Relaxed structures: Im-3m Li(110) on Pnma TiSi(210)

12 cells of Li(110) on 2 of TiSi(210), with [1-10] along [1-20]; the film is strained by −0.9% and −4.3% in the plane and +2.2% along its normal. The learned potential PET-MAD placed the film on the substrate, for up to three pairs of terminations. DFT then relaxed up to 6 Å on each side of the interface, with the rest of the substrate held and the rest of the film rigid, and the same atoms of each slab alone.

The interface (Li60Si40Ti40), relaxed in r2SCAN+rVV10:
140
Lattice="0 9.7399 0 -9.9762 0 0 0 0 35.84" pbc="T T F"
Si -9.239 1.668 6.692
Si -4.251 1.668 6.692
Si -8.221 6.538 6.692
Si -3.233 6.538 6.692
Ti -8.096 4.033 7.132
Ti -3.108 4.033 7.132
Ti -9.363 8.901 7.13
Ti -4.375 8.901 7.13
Si -5.653 3.433 7.405
Si -0.665 3.433 7.405
Si -6.817 8.303 7.404
Si -1.829 8.303 7.404
Ti -6.835 1.139 7.549
Ti -1.847 1.139 7.549
Ti -5.636 6.01 7.551
Ti -0.648 6.01 7.551
Si -9.316 4.338 9.275
Si -4.328 4.338 9.275
Si -8.144 9.208 9.274
Si -3.156 9.208 9.274
Ti -9.322 1.777 9.361
Ti -4.334 1.777 9.361
Ti -8.137 6.647 9.361
Ti -3.149 6.647 9.361
Ti -6.868 3.752 9.871
Ti -1.88 3.752 9.871
Ti -5.604 8.623 9.872
Ti -0.616 8.623 9.872
Si -6.733 1.203 10.051
Si -1.745 1.203 10.051
Si -5.738 6.073 10.052
Si -0.75 6.073 10.052
Si -8.204 2.121 11.666
Si -3.216 2.121 11.666
Si -9.254 6.991 11.666
Si -4.266 6.991 11.666
Ti -9.337 4.425 11.813
Ti -4.349 4.425 11.813
Ti -8.121 9.295 11.813
Ti -3.133 9.295 11.813
Ti -5.627 1.549 12.304
Ti -0.639 1.549 12.304
Ti -6.843 6.419 12.304
Ti -1.855 6.419 12.304
Si -6.759 3.857 12.45
Si -1.775 3.857 12.454
Si -5.707 8.727 12.454
Si -0.723 8.727 12.45
Si -8.214 4.823 14.062
Si -3.229 4.825 14.075
Si -9.242 9.693 14.061
Si -4.251 9.695 14.075
Ti -8.094 2.262 14.246
Ti -9.361 7.133 14.246
Ti -3.117 2.27 14.263
Ti -4.362 7.14 14.264
Si -0.677 1.695 14.842
Ti -5.637 4.264 14.752
Ti -0.65 4.27 14.751
Si -6.802 6.565 14.842
Ti -6.83 9.14 14.751
Ti -1.843 9.134 14.753
Si -5.655 1.701 14.861
Si -1.824 6.571 14.861
Ti -9.302 0.099 16.571
Ti -4.324 0.091 16.596
Si -9.291 2.663 16.588
Ti -8.15 4.968 16.572
Ti -3.151 4.96 16.597
Si -8.162 7.533 16.59
Si -4.294 2.647 16.677
Si -3.183 7.516 16.682
Ti -6.886 2.074 16.989
Ti -1.862 2.066 16.993
Ti -5.615 6.935 16.991
Ti -0.59 6.944 16.989
Si -5.747 4.403 17.407
Si -0.742 4.397 17.418
Si -6.732 9.267 17.418
Si -1.728 9.273 17.409
Li -9.56 2.514 19.071
Li -7.879 7.385 19.075
Li -4.946 2.497 19.174
Li -2.508 7.363 19.18
Li -2.307 3.824 19.382
Li -7.269 4.379 19.446
Li -5.148 8.691 19.372
Li -0.188 9.251 19.44
Li -2.815 0.711 19.484
Li -4.644 5.584 19.473
Li -7.38 0.665 19.618
Li -0.069 5.531 19.613
Li -0.416 2.841 21.831
Li -0.35 7.626 21.844
Li -6.99 7.704 21.824
Li -7.065 2.756 21.852
Li -3.697 2.879 21.926
Li -3.717 7.756 21.927
Li -5.287 0.472 21.99
Li -2.129 5.344 21.996
Li -8.744 0.34 22.117
Li -1.987 0.375 22.132
Li -8.649 5.218 22.115
Li -5.418 5.238 22.133
Li -7.031 0.413 24.531
Li -3.706 0.413 24.531
Li -0.381 0.413 24.531
Li -8.694 2.848 24.531
Li -5.369 2.848 24.531
Li -2.043 2.848 24.531
Li -7.031 5.282 24.531
Li -3.706 5.282 24.531
Li -0.381 5.282 24.531
Li -8.694 7.718 24.531
Li -5.369 7.718 24.531
Li -2.043 7.718 24.531
Li -8.693 0.399 26.983
Li -5.368 0.399 26.983
Li -2.043 0.399 26.983
Li -7.031 2.834 26.983
Li -3.705 2.834 26.983
Li -0.38 2.834 26.983
Li -8.693 5.269 26.983
Li -5.368 5.269 26.983
Li -2.043 5.269 26.983
Li -7.031 7.704 26.983
Li -3.705 7.704 26.983
Li -0.38 7.704 26.983
Li -7.032 0.411 29.382
Li -3.707 0.411 29.382
Li -0.381 0.411 29.382
Li -8.695 2.846 29.382
Li -5.37 2.846 29.382
Li -2.044 2.846 29.382
Li -7.032 5.281 29.382
Li -3.707 5.281 29.382
Li -0.381 5.281 29.382
Li -8.695 7.716 29.382
Li -5.37 7.716 29.382
Li -2.044 7.716 29.382

The strained slab of Im-3m Li(110) alone (Li60), relaxed in r2SCAN+rVV10:
60
Lattice="0 9.7399 0 -9.9762 0 0 0 0 23.04" pbc="T T F"
Li -7 0.305 6.672
Li -3.674 0.305 6.672
Li -0.349 0.305 6.672
Li -8.662 2.74 6.672
Li -5.337 2.74 6.672
Li -2.012 2.74 6.672
Li -7 5.175 6.672
Li -3.674 5.175 6.672
Li -0.349 5.175 6.672
Li -8.662 7.61 6.672
Li -5.337 7.61 6.672
Li -2.012 7.61 6.672
Li -8.661 0.297 9.07
Li -5.335 0.297 9.07
Li -2.01 0.297 9.07
Li -6.998 2.732 9.07
Li -3.673 2.732 9.07
Li -0.347 2.732 9.07
Li -8.661 5.167 9.07
Li -5.335 5.167 9.07
Li -2.01 5.167 9.07
Li -6.998 7.601 9.07
Li -3.673 7.601 9.07
Li -0.347 7.601 9.07
Li -6.999 0.305 11.517
Li -3.673 0.305 11.517
Li -0.348 0.305 11.517
Li -8.661 2.74 11.517
Li -5.336 2.74 11.517
Li -2.011 2.74 11.517
Li -6.999 5.175 11.517
Li -3.673 5.175 11.517
Li -0.348 5.175 11.517
Li -8.661 7.61 11.517
Li -5.336 7.61 11.517
Li -2.011 7.61 11.517
Li -8.661 0.291 13.969
Li -5.335 0.291 13.969
Li -2.01 0.291 13.969
Li -6.998 2.726 13.969
Li -3.673 2.726 13.969
Li -0.347 2.726 13.969
Li -8.661 5.161 13.969
Li -5.335 5.161 13.969
Li -2.01 5.161 13.969
Li -6.998 7.596 13.969
Li -3.673 7.596 13.969
Li -0.347 7.596 13.969
Li -7 0.303 16.368
Li -3.674 0.303 16.368
Li -0.349 0.303 16.368
Li -8.662 2.738 16.368
Li -5.337 2.738 16.368
Li -2.011 2.738 16.368
Li -7 5.173 16.368
Li -3.674 5.173 16.368
Li -0.349 5.173 16.368
Li -8.662 7.608 16.368
Li -5.337 7.608 16.368
Li -2.011 7.608 16.368
